Relaxed crystal structures

BaCo2Si2 (P21/c), relaxed in r2SCAN:
{"group": "P2_1/c", "cell": {"a": 7.645, "b": 6.399, "c": 7.388, "beta": 92.85}, "sites": [["Ba", "4e", 0.236, 0.8866, 0.4949], ["Co", "4e", 0.6239, 0.8943, 0.1125], ["Co", "4e", 0.8556, 0.6679, 0.332], ["Si", "4e", 0.5644, 0.6471, 0.3162], ["Si", "4e", 0.9238, 0.9194, 0.1279]]}

BaCo2Si2 (Pnma), relaxed in r2SCAN:
{"group": "Pnma", "cell": {"a": 8.247, "b": 4.031, "c": 12.316}, "sites": [["Ba", "4c", 0.2589, 0.25, 0.3134], ["Co", "4c", 0.0579, 0.25, 0.5597], ["Co", "4c", 0.0631, 0.25, 0.0256], ["Si", "4c", 0.3412, 0.25, 0.5925], ["Si", "4c", 0.3339, 0.25, 0.0395]]}
